Relaxed crystal structures

K2Zr(BO3)2 (R-3m), relaxed in r2SCAN+rVV10:
{"group": "R-3m", "cell": {"a": 5.29, "c": 17.177}, "sites": [["K", "6c", 0, 0, 0.2103], ["Zr", "3a", 0, 0, 0], ["B", "6c", 0, 0, 0.4051], ["O", "18h", 0.1502, 0.8498, 0.5944]]}

Ba2Ca(BO3)2 (C2/m), relaxed in r2SCAN+rVV10:
{"group": "C2/m", "cell": {"a": 9.4, "b": 5.58, "c": 6.591, "beta": 120.24}, "sites": [["Ba", "4i", 0.7617, 0, 0.3171], ["Ca", "2a", 0, 0, 0], ["B", "4i", 0.4004, 0, 0.247], ["O", "4i", 0.2723, 0, 0.294], ["O", "8j", 0.4609, 0.2144, 0.2166]]}

CaBe2(BO3)2 (R-3), relaxed in r2SCAN+rVV10:
{"group": "R-3", "cell": {"a": 4.697, "c": 18.202}, "sites": [["Ca", "3a", 0, 0, 0], ["Be", "6c", 0, 0, 0.4207], ["B", "6c", 0, 0, 0.2486], ["O", "18f", 0.401, 0.3805, 0.0811]]}

CaBe2(BO3)2 (P-1), relaxed in r2SCAN+rVV10:
{"group": "P-1", "cell": {"a": 4.654, "b": 4.655, "c": 5.722, "alpha": 83.53, "beta": 107.33, "gamma": 119.27}, "sites": [["Ca", "1a", 0, 0, 0], ["Be", "2i", 0.4362, 0.6663, 0.3551], ["B", "2i", 0.7524, 0.3085, 0.2843], ["O", "2i", 0.494, 0.3513, 0.3297], ["O", "2i", 0.6882, -0.0058, 0.2574], ["O", "2i", 0.0402, 0.5749, 0.2489]]}

Na2Ti(BO3)2 (R-3m), relaxed in r2SCAN+rVV10:
{"group": "R-3m", "cell": {"a": 5.038, "c": 15.529}, "sites": [["Na", "6c", 0, 0, 0.2075], ["Ti", "3a", 0, 0, 0], ["B", "6c", 0, 0, 0.4077], ["O", "18h", 0.1567, 0.8433, 0.5906]]}

Na2Si(BO3)2 (R-3m), relaxed in r2SCAN+rVV10:
{"group": "R-3m", "cell": {"a": 4.822, "c": 15.106}, "sites": [["Na", "6c", 0, 0, 0.2069], ["Si", "3a", 0, 0, 0], ["B", "6c", 0, 0, 0.4004], ["O", "18h", 0.1637, 0.8363, 0.5957]]}

Na2Si(BO3)2 (R-3), relaxed in r2SCAN+rVV10:
{"group": "R-3", "cell": {"a": 4.72, "c": 15.498}, "sites": [["Na", "6c", 0, 0, 0.1951], ["Si", "3a", 0, 0, 0], ["B", "6c", 0, 0, 0.3971], ["O", "18f", 0.2395, 0.915, 0.5987]]}

K2Ti(BO3)2 (R-3m), relaxed in r2SCAN+rVV10:
{"group": "R-3m", "cell": {"a": 5.129, "c": 16.803}, "sites": [["K", "6c", 0, 0, 0.2098], ["Ti", "3a", 0, 0, 0], ["B", "6c", 0, 0, 0.4], ["O", "18h", 0.1548, 0.8452, 0.5983]]}

K2Ti(BO3)2 (P-3m1), relaxed in r2SCAN+rVV10:
{"group": "P-3m1", "cell": {"a": 5.135, "c": 6.081}, "sites": [["K", "2d", "2/3", "1/3", 0.3352], ["Ti", "1a", 0, 0, 0], ["B", "2d", "1/3", "2/3", 0.1766], ["O", "6i", 0.1792, 0.8208, 0.1868]]}

K2Mn(BO3)2 (R-3m), relaxed in r2SCAN+rVV10:
{"group": "R-3m", "cell": {"a": 5.033, "c": 16.803}, "sites": [["K", "6c", 0, 0, 0.2073], ["Mn", "3a", 0, 0, 0], ["B", "6c", 0, 0, 0.3946], ["O", "18h", 0.1577, 0.8423, 0.6001]]}

K2V(BO3)2 (R-3m), relaxed in r2SCAN+rVV10:
{"group": "R-3m", "cell": {"a": 5.099, "c": 16.665}, "sites": [["K", "6c", 0, 0, 0.2087], ["V", "3a", 0, 0, 0], ["B", "6c", 0, 0, 0.3978], ["O", "18h", 0.1556, 0.8444, 0.5993]]}

K2Cr(BO3)2 (R-3m), relaxed in r2SCAN+rVV10:
{"group": "R-3m", "cell": {"a": 5.069, "c": 16.758}, "sites": [["K", "6c", 0, 0, 0.2082], ["Cr", "3a", 0, 0, 0], ["B", "6c", 0, 0, 0.3968], ["O", "18h", 0.1562, 0.8438, 0.5994]]}
